Relaxed structures from a DFT study of Ni(CH2CHCH2)Cp adsorbed on Al/Ni-terminated NiAl(110)

They can include metastable forms and reference structures, such as a clean host or a free molecule. Learned potentials proposed many of the starting structures, and made any amorphous part.

A slab (Al32C8H10Ni33), relaxed in rev-vdW-DF2 with the first 32 atoms held:
83
Lattice="9.9787 0 0 -3.3262 9.408 0 0 0 25" pbc="T T F"
Ni 0 0 6
Al 2.495 0 6
Ni 4.989 0 6
Al 7.484 0 6
Al -0.832 2.352 6
Ni 1.663 2.352 6
Al 4.158 2.352 6
Ni 6.652 2.352 6
Ni -1.663 4.704 6
Al 0.832 4.704 6
Ni 3.326 4.704 6
Al 5.821 4.704 6
Al -2.495 7.056 6
Ni 0 7.056 6
Al 2.495 7.056 6
Ni 4.989 7.056 6
Al 0.832 1.176 8.037
Ni 3.326 1.176 8.037
Al 5.821 1.176 8.037
Ni 8.316 1.176 8.037
Ni 0 3.528 8.037
Al 2.495 3.528 8.037
Ni 4.989 3.528 8.037
Al 7.484 3.528 8.037
Al -0.832 5.88 8.037
Ni 1.663 5.88 8.037
Al 4.158 5.88 8.037
Ni 6.653 5.88 8.037
Ni -1.663 8.232 8.037
Al 0.832 8.232 8.037
Ni 3.326 8.232 8.037
Al 5.821 8.232 8.037
Ni 0.001 0.001 10.031
Ni 1.663 2.352 10.041
Ni 6.653 2.352 10.025
Ni -1.664 4.705 10.028
Ni 3.325 4.702 10.033
Ni 0 7.056 10.025
Ni 4.99 7.056 10.029
Ni 1.664 9.407 10.028
Al 7.483 -0.001 10.058
Al 4.159 2.352 10.058
Al 9.146 2.351 10.058
Al 0.832 4.705 10.058
Al 5.822 4.705 10.057
Al -2.495 7.055 10.059
Al 2.496 7.057 10.057
Al -0.832 9.406 10.057
Ni 3.324 1.175 11.976
Ni 8.314 1.173 11.982
Ni 0.001 3.527 11.976
Ni 4.992 3.532 11.979
Ni 1.667 5.883 11.98
Ni 6.654 5.879 11.986
Ni -1.664 8.23 11.982
Ni 3.325 8.232 11.986
Al 0.828 1.172 12.177
Al 5.822 1.177 12.153
Al 2.498 3.531 12.18
Al 7.483 3.526 12.153
Al -0.83 5.882 12.154
Al 4.16 5.882 12.156
Al 0.831 8.23 12.154
Al 5.821 8.231 12.157
C 2.917 2.81 15.212
H 3.968 3.087 15.187
C 1.812 3.695 15.207
H 1.852 4.782 15.183
H 3.005 0.56 15.315
H 0.295 0.671 15.306
C 0.975 1.518 15.267
C 2.403 1.466 15.302
C 0.612 2.9 15.295
H -0.403 3.29 15.303
Ni 1.739 2.48 16.979
H 0.321 4.163 18.542
H 3.682 1.464 18.555
C 2.605 1.64 18.571
C 0.725 3.149 18.564
H 1.989 0.767 18.81
H 0.005 2.361 18.804
C 2.109 2.949 18.813
H 2.787 3.794 18.96

A slab (Al32C8H10Ni33), relaxed in rev-vdW-DF2 with the first 32 atoms held:
83
Lattice="9.9787 0 0 -3.3262 9.408 0 0 0 25" pbc="T T F"
Ni 0 0 6
Al 2.495 0 6
Ni 4.989 0 6
Al 7.484 0 6
Al -0.832 2.352 6
Ni 1.663 2.352 6
Al 4.158 2.352 6
Ni 6.652 2.352 6
Ni -1.663 4.704 6
Al 0.832 4.704 6
Ni 3.326 4.704 6
Al 5.821 4.704 6
Al -2.495 7.056 6
Ni 0 7.056 6
Al 2.495 7.056 6
Ni 4.989 7.056 6
Al 0.832 1.176 8.037
Ni 3.326 1.176 8.037
Al 5.821 1.176 8.037
Ni 8.316 1.176 8.037
Ni 0 3.528 8.037
Al 2.495 3.528 8.037
Ni 4.989 3.528 8.037
Al 7.484 3.528 8.037
Al -0.832 5.88 8.037
Ni 1.663 5.88 8.037
Al 4.158 5.88 8.037
Ni 6.653 5.88 8.037
Ni -1.663 8.232 8.037
Al 0.832 8.232 8.037
Ni 3.326 8.232 8.037
Al 5.821 8.232 8.037
Ni -0.001 0.001 10.029
Ni 4.989 0.002 10.025
Ni 1.663 2.355 10.033
Ni 6.653 2.352 10.027
Ni -1.664 4.705 10.025
Ni 3.325 4.705 10.041
Ni -0.002 7.058 10.028
Ni 4.988 7.056 10.031
Al 2.493 0 10.057
Al 7.484 0.002 10.058
Al 4.157 2.352 10.058
Al 9.146 2.352 10.057
Al 0.829 4.704 10.058
Al 5.821 4.706 10.057
Al -2.495 7.058 10.058
Al 2.494 7.059 10.057
Ni 3.321 1.175 11.98
Ni 8.313 1.179 11.986
Ni -0.004 3.526 11.98
Ni 4.987 3.532 11.976
Ni 1.662 5.883 11.975
Ni 6.652 5.884 11.981
Ni -1.664 8.234 11.986
Ni 3.326 8.237 11.981
Al 0.829 1.176 12.158
Al 5.817 1.177 12.155
Al 2.49 3.527 12.179
Al 7.483 3.532 12.152
Al -0.834 5.88 12.153
Al 4.159 5.888 12.177
Al 0.831 8.236 12.152
Al 5.82 8.235 12.155
H 3.117 2.383 15.179
C 3.161 3.47 15.198
H 5.378 3.87 15.224
C 4.364 4.262 15.249
C 2.06 4.36 15.247
C 4.004 5.647 15.23
H 1.008 4.085 15.252
C 2.579 5.703 15.313
H 4.688 6.492 15.251
H 1.98 6.61 15.344
Ni 3.297 4.689 16.969
H 4.867 3.085 18.469
C 4.412 4.076 18.508
C 2.46 5.488 18.598
H 1.375 5.608 18.631
H 5.1 4.902 18.714
C 3.032 4.207 18.818
H 3.041 6.391 18.808
H 2.405 3.328 18.996

A slab (Al32C8H10Ni33), relaxed in rev-vdW-DF2 with the first 32 atoms held:
83
Lattice="9.9787 0 0 -3.3262 9.408 0 0 0 25" pbc="T T F"
Ni 0 0 6
Al 2.495 0 6
Ni 4.989 0 6
Al 7.484 0 6
Al -0.832 2.352 6
Ni 1.663 2.352 6
Al 4.158 2.352 6
Ni 6.652 2.352 6
Ni -1.663 4.704 6
Al 0.832 4.704 6
Ni 3.326 4.704 6
Al 5.821 4.704 6
Al -2.495 7.056 6
Ni 0 7.056 6
Al 2.495 7.056 6
Ni 4.989 7.056 6
Al 0.832 1.176 8.037
Ni 3.326 1.176 8.037
Al 5.821 1.176 8.037
Ni 8.316 1.176 8.037
Ni 0 3.528 8.037
Al 2.495 3.528 8.037
Ni 4.989 3.528 8.037
Al 7.484 3.528 8.037
Al -0.832 5.88 8.037
Ni 1.663 5.88 8.037
Al 4.158 5.88 8.037
Ni 6.653 5.88 8.037
Ni -1.663 8.232 8.037
Al 0.832 8.232 8.037
Ni 3.326 8.232 8.037
Al 5.821 8.232 8.037
Ni -0.001 0.001 10.028
Ni 1.663 2.353 10.025
Ni 6.653 2.352 10.029
Ni -1.662 4.705 10.031
Ni 3.327 4.702 10.028
Ni 0 7.056 10.041
Ni 4.989 7.056 10.025
Ni 1.662 9.406 10.033
Al 2.495 0.001 10.058
Al 7.485 0.001 10.057
Al -0.832 2.351 10.059
Al 4.159 2.353 10.058
Al 0.831 4.703 10.057
Al 5.82 4.703 10.058
Al 2.496 7.056 10.059
Al 7.483 7.055 10.058
Ni 3.33 1.178 11.98
Ni 8.317 1.174 11.986
Ni 0 3.527 11.982
Ni 4.989 3.528 11.986
Ni 1.661 5.878 11.976
Ni 6.65 5.876 11.981
Ni -1.662 8.232 11.976
Ni 3.329 8.236 11.979
Al 0.834 1.178 12.154
Al 5.823 1.177 12.156
Al 2.495 3.526 12.154
Al 7.485 3.526 12.157
Al -0.836 5.876 12.175
Al 4.159 5.881 12.153
Al 0.835 8.235 12.181
Al 5.82 8.229 12.153
H 3.762 0.025 15.194
C 1.252 7.345 15.229
H 2.329 7.492 15.208
C 0.263 8.359 15.21
H 1.066 5.099 15.319
H -1.613 5.542 15.295
C 0.577 6.071 15.306
C -0.832 6.298 15.265
C -1.024 7.716 15.296
H -1.983 8.227 15.299
Ni 0.038 7.154 16.984
H 1.924 6.036 18.559
C 0.857 6.266 18.574
C -0.944 7.868 18.57
H -1.296 8.901 18.553
H 0.198 5.424 18.809
H -1.704 7.117 18.806
C 0.428 7.597 18.82
H 1.147 8.407 18.971

A slab (Al32C8H10Ni33), relaxed in rev-vdW-DF2 with the first 32 atoms held:
83
Lattice="9.9787 0 0 -3.3262 9.408 0 0 0 25" pbc="T T F"
Ni 0 0 6
Al 2.495 0 6
Ni 4.989 0 6
Al 7.484 0 6
Al -0.832 2.352 6
Ni 1.663 2.352 6
Al 4.158 2.352 6
Ni 6.652 2.352 6
Ni -1.663 4.704 6
Al 0.832 4.704 6
Ni 3.326 4.704 6
Al 5.821 4.704 6
Al -2.495 7.056 6
Ni 0 7.056 6
Al 2.495 7.056 6
Ni 4.989 7.056 6
Al 0.832 1.176 8.037
Ni 3.326 1.176 8.037
Al 5.821 1.176 8.037
Ni 8.316 1.176 8.037
Ni 0 3.528 8.037
Al 2.495 3.528 8.037
Ni 4.989 3.528 8.037
Al 7.484 3.528 8.037
Al -0.832 5.88 8.037
Ni 1.663 5.88 8.037
Al 4.158 5.88 8.037
Ni 6.653 5.88 8.037
Ni -1.663 8.232 8.037
Al 0.832 8.232 8.037
Ni 3.326 8.232 8.037
Al 5.821 8.232 8.037
Ni 0 -0.001 10.028
Ni 4.99 0.002 10.031
Ni 1.663 2.352 10.025
Ni 6.652 2.353 10.041
Ni 3.324 4.705 10.027
Ni 8.314 4.703 10.033
Ni 0 7.057 10.029
Ni 4.989 7.057 10.025
Al 2.493 0 10.058
Al -0.831 2.353 10.058
Al 4.156 2.351 10.057
Al 0.832 4.706 10.057
Al 5.82 4.706 10.058
Al -2.494 7.058 10.057
Al 2.494 7.056 10.058
Al 4.156 9.407 10.058
Ni 3.323 1.175 11.981
Ni 8.313 1.177 11.976
Ni 0.001 3.533 11.98
Ni 4.988 3.527 11.975
Ni 1.663 5.88 11.986
Ni 6.655 5.885 11.979
Ni -1.665 8.233 11.986
Ni 3.323 8.23 11.982
Al 0.831 1.179 12.154
Al 5.817 1.172 12.177
Al 2.492 3.527 12.152
Al 7.486 3.532 12.179
Al -0.831 5.883 12.156
Al 4.158 5.882 12.153
Al 0.83 8.232 12.157
Al 5.818 8.231 12.154
C 7.838 2.934 15.213
H -1.119 3.305 15.197
C 6.656 3.714 15.202
H 6.596 4.8 15.17
H 5.423 0.562 15.302
H 8.132 0.703 15.329
C 6.022 1.469 15.264
C 7.449 1.549 15.308
C 5.532 2.812 15.283
H 4.486 3.107 15.283
Ni 6.682 2.504 16.977
C 5.604 3.1 18.549
H 5.125 4.08 18.52
H 8.681 1.645 18.576
C 7.593 1.738 18.581
H 7.043 0.823 18.819
H 4.943 2.26 18.784
C 6.997 3.007 18.812
H 7.606 3.902 18.962
